Relaxed crystal structures

Ag2Te3O8 (P-1), relaxed in r2SCAN:
{"group": "P-1", "cell": {"a": 5.319, "b": 6.12, "c": 6.685, "alpha": 69.1, "beta": 70.59, "gamma": 75.69}, "sites": [["Ag", "2i", 0.1266, 0.321, 0.2665], ["Te", "1a", 0, 0, 0], ["Te", "2i", 0.553, 0.2424, 0.6853], ["O", "2i", 0.1845, 0.2913, 0.8668], ["O", "2i", 0.3444, 0.8044, 0.0373], ["O", "2i", 0.0791, 0.9677, 0.7181], ["O", "2i", 0.371, 0.4452, 0.4039]]}

Ag2Te3O8 (P-1), relaxed in r2SCAN:
{"group": "P-1", "cell": {"a": 6.693, "b": 8.381, "c": 7.351, "alpha": 100.63, "beta": 86.51, "gamma": 70.9}, "sites": [["Ag", "2i", 0.3528, 0.1701, 0.2124], ["Ag", "2i", 0.6752, 0.3673, 0.3487], ["Te", "1a", 0, 0, 0], ["Te", "1b", 0, 0, 0.5], ["Te", "2i", 0.3708, 0.2259, 0.6945], ["Te", "2i", 0.774, 0.41, 0.8529], ["O", "2i", -0.0064, 0.0844, 0.2699], ["O", "2i", 0.2509, 0.0464, -0.0407], ["O", "2i", 0.2529, 0.0449, 0.5317], ["O", "2i", 0.8162, 0.2446, 1.006], ["O", "2i", 0.8212, 0.2398, 0.618], ["O", "2i", 0.3647, 0.327, 0.4859], ["O", "2i", 0.4636, 0.4202, 0.839], ["O", "2i", 0.097, 0.3751, 0.8145]]}

Ag2Te3O8 (P-1), relaxed in r2SCAN:
{"group": "P-1", "cell": {"a": 6.582, "b": 8.251, "c": 7.321, "alpha": 97.33, "beta": 97.56, "gamma": 92.13}, "sites": [["Ag", "2i", 0.5187, 0.0086, 0.7583], ["Ag", "2i", 0.476, 0.3143, 0.5437], ["Te", "1a", 0, 0, 0], ["Te", "1b", 0, 0, 0.5], ["Te", "2i", 0.6593, 0.6222, 0.9265], ["Te", "2i", 0.8915, 0.3649, 0.2836], ["O", "2i", 0.0939, -0.0286, 0.2552], ["O", "2i", 0.2665, 0.0887, 1.0003], ["O", "2i", 0.2554, 0.0999, 0.5901], ["O", "2i", 0.8969, 0.2214, 0.0617], ["O", "2i", 0.8888, 0.2239, 0.4662], ["O", "2i", 0.4481, 0.7042, 0.7672], ["O", "2i", 0.5409, 0.3972, 0.8594], ["O", "2i", 0.8062, 0.599, 0.6883]]}

Ag2Te3O8 (P21/c), relaxed in r2SCAN:
{"group": "P2_1/c", "cell": {"a": 7.318, "b": 7.494, "c": 15.175, "beta": 105.2}, "sites": [["Ag", "4e", 0.2518, 0.3127, 0.1301], ["Ag", "4e", 0.4164, 0.7888, 0.1928], ["Te", "2a", 0, 0, 0], ["Te", "2b", 0.5, 0, 0], ["Te", "4e", 0.6966, 0.4355, 0.1181], ["Te", "4e", 0.9074, 0.8764, 0.1968], ["O", "4e", 0.2779, -0.0078, 0.0487], ["O", "4e", 0.9874, 0.1723, 0.0866], ["O", "4e", 0.5321, 0.2424, 0.0419], ["O", "4e", -0.0111, 0.8114, 0.0902], ["O", "4e", 0.6346, 0.9127, 0.1175], ["O", "4e", 0.4825, 0.4956, 0.1573], ["O", "4e", 0.8345, 0.642, 0.2125], ["O", "4e", 0.8054, 0.293, 0.2232]]}

Ag2Te3O8 (P21/c), relaxed in r2SCAN:
{"group": "P2_1/c", "cell": {"a": 6.71, "b": 7.413, "c": 16.49, "beta": 110.8}, "sites": [["Ag", "4e", 0.3032, 0.3031, 0.1496], ["Ag", "4e", 0.6526, 0.3742, 0.0697], ["Te", "4e", 0.0065, 0.1133, 0.2511], ["Te", "4e", 0.3672, 0.7578, 0.1361], ["Te", "4e", 0.7742, 0.8734, 0.0459], ["O", "4e", 0.9762, 0.3638, 0.2077], ["O", "4e", 0.253, 0.0845, 0.2257], ["O", "4e", 0.2453, 0.636, 0.2255], ["O", "4e", 0.8185, 0.0592, 0.1302], ["O", "4e", 0.8149, 0.6739, 0.1276], ["O", "4e", 0.3425, 0.5334, 0.0799], ["O", "4e", 0.4634, 0.853, 0.0383], ["O", "4e", 0.0983, 0.851, 0.0645]]}

Ag2Te3O8 (P212121), relaxed in r2SCAN:
{"group": "P2_12_12_1", "cell": {"a": 7.196, "b": 14.593, "c": 7.369}, "sites": [["Ag", "4a", 0.607, 0.108, 0.3165], ["Ag", "4a", 0.0376, 0.1857, 0.3995], ["Te", "4a", 0.2522, 0.9966, 0.1332], ["Te", "4a", 0.7096, 0.1147, 0.7637], ["Te", "4a", 0.1518, 0.2155, 0.9107], ["O", "4a", 0.2601, 0.0458, 0.3813], ["O", "4a", 0.4928, 0.0394, 0.0906], ["O", "4a", 0.5021, 0.0393, 0.6527], ["O", "4a", 0.1357, 0.1176, 0.0816], ["O", "4a", 0.1622, 0.1238, 0.6969], ["O", "4a", 0.7404, 0.173, 0.538], ["O", "4a", 0.8942, 0.2172, 0.8618], ["O", "4a", 0.5444, 0.2054, 0.8567]]}

Ag2Te3O8 (P21/c), relaxed in r2SCAN:
{"group": "P2_1/n", "cell": {"a": 6.677, "b": 15.95, "c": 7.371, "beta": 94.49}, "sites": [["Ag", "4e", 0.5554, 0.0769, 0.1781], ["Ag", "4e", 0.1263, 0.1821, 0.2691], ["Te", "2a", 0, 0, 0], ["Te", "2d", 0, 0, 0.5], ["Te", "4e", 0.5338, 0.1128, 0.6453], ["Te", "4e", 0.0718, 0.1985, 0.7516], ["O", "4e", 0.9795, 0.0409, 0.2498], ["O", "4e", 0.7273, 0.0234, 0.9514], ["O", "4e", 0.7301, 0.0283, 0.5116], ["O", "4e", 0.078, 0.1211, 0.9506], ["O", "4e", 0.0949, 0.1125, 0.5669], ["O", "4e", 0.4784, 0.1599, 0.4124], ["O", "4e", 0.3695, 0.2037, 0.7659], ["O", "4e", 0.753, 0.1852, 0.7114]]}

Ti3Sn2O8 (R-3m), relaxed in r2SCAN:
{"group": "R-3m", "cell": {"a": 5.877, "c": 20.869}, "sites": [["Sn", "6c", 0, 0, 0.1056], ["Ti", "9e", 0.5, 0, 0], ["O", "6c", 0, 0, 0.381], ["O", "18h", 0.8261, 0.1739, 0.0497]]}

Sn2Ge3O8 (R-3m), relaxed in HSEsol:
{"group": "R-3m", "cell": {"a": 5.651, "c": 21.881}, "sites": [["Sn", "6c", 0, 0, 0.1005], ["Ge", "9e", 0.5, 0, 0], ["O", "6c", 0, 0, 0.3783], ["O", "18h", 0.8236, 0.1764, 0.0457]]}

Sn2W3O8 (R3m), relaxed in HSEsol:
{"group": "R3m", "cell": {"a": 5.672, "c": 21.812}, "sites": [["Sn", "3a", 0, 0, 0.106], ["Sn", "3a", 0, 0, 0.8835], ["W", "9b", 0.4822, 0.5178, -0.0008], ["O", "3a", 0, 0, 0.3979], ["O", "3a", 0, 0, 0.6209], ["O", "9b", 0.8322, 0.1678, 0.0468], ["O", "9b", 0.1681, 0.8319, 0.9429]]}

Ti3Sn2O8 (R32), relaxed in r2SCAN:
{"group": "R32", "cell": {"a": 5.881, "c": 20.937}, "sites": [["Ti", "9d", 0.5194, 0, 0], ["Sn", "6c", 0, 0, 0.1059], ["O", "6c", 0, 0, 0.3804], ["O", "18f", 0.0134, 0.5057, 0.3832]]}
